Relaxed surfaces of ZrFeCo (Imma)

Miller indices refer to the conventional cell with roughly a = 4.9 Å, b = 5.0 Å, c = 7.0 Å. A slab's termination, or an adsorbate's site, needn't be the most stable one. Unless it was free, the lattice is the bulk crystal's, which may come from another functional.

A (010) slab (6 Co, 6 Fe and 6 Zr atoms, net moment 18.4 μB), relaxed in r2SCAN with the first 10 atoms held:
18
Lattice="4.9067 0 0 0 6.8941 0 0 0 21.4057" pbc="T T F"
Zr 0 4.234 6.287
Zr 2.453 6.107 6.287
Fe 1.227 1.724 6.456
Fe 3.68 1.724 6.456
Co 2.453 3.522 7.444
Co 0 6.819 7.444
Zr 2.453 0.846 8.812
Zr 0 2.601 8.812
Fe 1.227 5.171 8.812
Fe 3.68 5.171 8.812
Co 2.453 3.509 10.047
Co 0 6.833 10.047
Fe 1.227 1.724 11.265
Fe 3.68 1.724 11.265
Zr 0 4.224 11.455
Zr 2.453 6.117 11.455
Co 0 0.097 12.414
Co 2.453 3.35 12.414

A (010) slab (6 Co, 6 Fe and 6 Zr atoms, net moment 18.4 μB), relaxed in r2SCAN with the first 8 atoms held:
18
Lattice="4.9067 0 0 0 6.8941 0 0 0 21.4057" pbc="T T F"
Co 0 0.057 6.464
Co 2.453 3.39 6.464
Zr 0 4.239 7.456
Zr 2.453 6.102 7.456
Fe 1.227 1.724 7.598
Fe 3.68 1.724 7.598
Co 0 0 8.812
Co 2.453 3.447 8.812
Zr 2.453 0.839 10.06
Zr 0 2.608 10.06
Fe 1.227 5.171 10.054
Fe 3.68 5.171 10.054
Co 2.453 3.522 11.437
Co 0 6.82 11.437
Fe 1.227 1.724 12.419
Fe 3.68 1.724 12.419
Zr 0 4.233 12.588
Zr 2.453 6.108 12.588

A (010) slab with O added as an adsorbate (6 Co, 6 Fe, 1 O and 6 Zr atoms, net moment 19.5 μB), relaxed in r2SCAN with the first 8 atoms held:
19
Lattice="4.9067 0 0 0 6.8941 0 0 0 21.4057" pbc="T T F"
Co 0 0.057 6.464
Co 2.453 3.39 6.464
Zr 0 4.239 7.456
Zr 2.453 6.102 7.456
Fe 1.227 1.724 7.598
Fe 3.68 1.724 7.598
Co 0 0 8.812
Co 2.453 3.447 8.812
Zr 2.453 0.819 10.077
Zr 0 2.627 10.075
Fe 1.225 5.171 10.108
Fe 3.679 5.17 10.071
Co 2.471 3.515 11.381
Co 4.887 6.823 11.381
Fe 1.224 1.722 12.396
Fe 3.679 1.722 12.371
Zr 4.836 4.231 12.772
Zr 2.516 6.11 12.775
O 3.676 5.17 14.047

A (010) slab with O added as an adsorbate (6 Co, 6 Fe, 1 O and 6 Zr atoms, net moment 18 μB), relaxed in r2SCAN with the first 10 atoms held:
19
Lattice="4.9067 0 0 0 6.8941 0 0 0 21.4057" pbc="T T F"
Zr 0 4.234 6.287
Zr 2.453 6.107 6.287
Fe 1.227 1.724 6.456
Fe 3.68 1.724 6.456
Co 2.453 3.522 7.444
Co 0 6.819 7.444
Zr 2.453 0.846 8.812
Zr 0 2.601 8.812
Fe 1.227 5.171 8.812
Fe 3.68 5.171 8.812
Co 0.009 6.84 10.025
Co 2.45 3.529 10.069
Fe 1.21 1.735 11.204
Fe 3.699 1.656 11.263
Zr 4.903 4.206 11.518
Zr 2.412 6.124 11.487
Co 2.53 3.178 12.431
Co 4.837 0.06 12.498
O 1.037 5.395 12.83
